Relaxed point defects in ZrN (P63/mmc)

Each is one defect in a periodic cell, named by the atoms that it adds and removes. Nearby atoms may have rearranged, and its site needn't be the most stable one. Unless it was free, the lattice is the bulk crystal's, which may come from another functional.

Cu in place of one Zr atom (CuN36Zr35), relaxed in r2SCAN:
72
Lattice="-9.6448 0 0 4.8224 -8.3526 0 0 0 10.7956" pbc="T T T"
Zr -3.234 -5.601 0.006
Zr 0.003 -5.567 0.029
Zr 3.242 -5.623 0.012
Zr -1.572 -2.722 0.004
Zr 1.574 -2.734 0.012
Zr -6.467 0 0.006
Zr -3.143 -0.001 0.004
N -3.171 -7.399 1.33
N 0 -7.43 1.281
N 3.16 -7.399 1.327
N -4.821 -4.649 1.279
N -1.612 -4.637 1.282
N 1.612 -4.638 1.283
N -6.436 -1.851 1.279
N -3.207 -1.852 1.28
N -0.005 -1.917 1.326
Zr -4.827 -6.518 2.684
Zr -1.599 -6.492 2.721
Zr 1.593 -6.491 2.721
Zr -6.428 -3.711 2.696
Zr -3.219 -3.711 2.696
Zr -0.002 -3.728 2.721
Zr -8.058 -0.921 2.684
Zr -4.823 -0.932 2.696
Zr -1.59 -0.918 2.678
N -3.213 -7.423 4.119
N -0.002 -7.425 4.128
N 3.209 -7.423 4.122
N -4.825 -4.645 4.121
N -1.609 -4.642 4.128
N 1.607 -4.641 4.13
N -6.435 -1.856 4.121
N -3.213 -1.855 4.12
N -0.001 -1.862 4.122
Zr -3.219 -5.573 5.399
Zr -0.002 -5.57 5.416
Zr 3.215 -5.572 5.403
Zr -4.824 -2.785 5.39
Zr -1.608 -2.782 5.4
Zr 1.605 -2.782 5.403
Zr -6.436 -0.001 5.4
Zr -3.214 -0.001 5.4
Zr 0 0 5.397
N -4.824 -6.494 6.679
N -1.611 -6.498 6.679
N 1.609 -6.5 6.681
N -6.43 -3.712 6.675
N -3.216 -3.713 6.672
N -0.002 -3.709 6.681
N -8.036 -0.931 6.679
N -4.824 -0.929 6.672
N -1.613 -0.932 6.678
Zr -3.227 -7.432 8.103
Zr 0 -7.422 8.105
Zr 3.23 -7.438 8.117
Zr -4.824 -4.63 8.08
Zr -1.605 -4.641 8.105
Zr 1.605 -4.642 8.107
Zr -6.421 -1.863 8.08
Zr -3.23 -1.865 8.082
Zr -0.004 -1.836 8.117
N -1.613 -6.5 9.522
N 1.616 -6.501 9.523
N -4.83 -6.444 9.476
N -6.435 -3.715 9.521
N -3.211 -3.715 9.519
N 0.001 -3.703 9.523
N -7.996 -0.961 9.475
N -1.662 -0.96 9.478
N -4.823 -0.923 9.519
Cu -4.515 -8.177 10.669
Zr -4.823 -2.784 10.772

Cu in place of one N atom (CuN35Zr36), relaxed in r2SCAN:
72
Lattice="-9.6448 0 0 4.8224 -8.3526 0 0 0 10.7956" pbc="T T T"
Zr 0 -5.569 0.006
Zr -4.822 -2.778 0.008
Zr -1.608 -2.784 0.006
Zr 1.608 -2.784 0.006
Zr -6.425 -0.003 0.008
Zr -3.22 -0.003 0.008
N -3.219 -7.422 1.279
N 0 -7.429 1.289
N 3.219 -7.422 1.279
N -4.822 -4.645 1.279
N -1.618 -4.647 1.275
N 1.618 -4.647 1.275
N -6.426 -1.854 1.289
N -3.219 -1.854 1.289
N 0 -1.843 1.275
Zr -4.822 -6.496 2.712
Zr -1.605 -6.496 2.691
Zr 1.605 -6.496 2.691
Zr -6.431 -3.71 2.691
Zr -3.213 -3.71 2.691
Zr 0 -3.712 2.694
Zr -8.036 -0.931 2.691
Zr -4.822 -0.928 2.696
Zr -1.609 -0.931 2.691
N -3.195 -7.436 4.095
N 0 -7.433 4.114
N 3.195 -7.436 4.095
N -4.822 -4.617 4.095
N -1.581 -4.625 4.083
N 1.581 -4.625 4.083
N -6.422 -1.852 4.114
N -3.222 -1.852 4.114
N 0 -1.887 4.083
Zr -3.151 -5.532 5.32
Zr 3.151 -5.532 5.32
Zr 0 -0.074 5.32
Zr -1.616 -8.348 5.398
Zr 1.616 -8.348 5.398
Zr 0 -5.579 5.397
Zr -8.029 -2.779 5.397
Zr -4.822 -2.794 5.398
Zr -1.616 -2.779 5.397
N -1.567 -6.503 6.679
N 1.567 -6.503 6.679
N -6.444 -3.674 6.679
N -3.201 -3.674 6.679
N 0 -3.712 6.675
N -8.011 -0.96 6.679
N -1.634 -0.96 6.679
N -4.822 -0.928 6.667
Cu -4.822 -6.496 6.87
Zr -3.059 -7.515 8.15
Zr 3.059 -7.515 8.15
Zr 0 -7.434 8.104
Zr -1.605 -4.639 8.088
Zr 1.605 -4.639 8.088
Zr -4.822 -4.46 8.15
Zr -6.422 -1.851 8.104
Zr -3.223 -1.851 8.104
Zr 0 -1.859 8.088
N -4.822 -6.496 9.506
N -1.586 -6.472 9.536
N 1.586 -6.472 9.536
N -6.462 -3.706 9.536
N -3.183 -3.706 9.536
N 0 -3.712 9.503
N -8.047 -0.959 9.536
N -1.597 -0.959 9.536
N -4.822 -0.928 9.536
Zr -4.822 -8.343 10.781
Zr -6.421 -5.573 10.781
Zr -3.223 -5.573 10.781
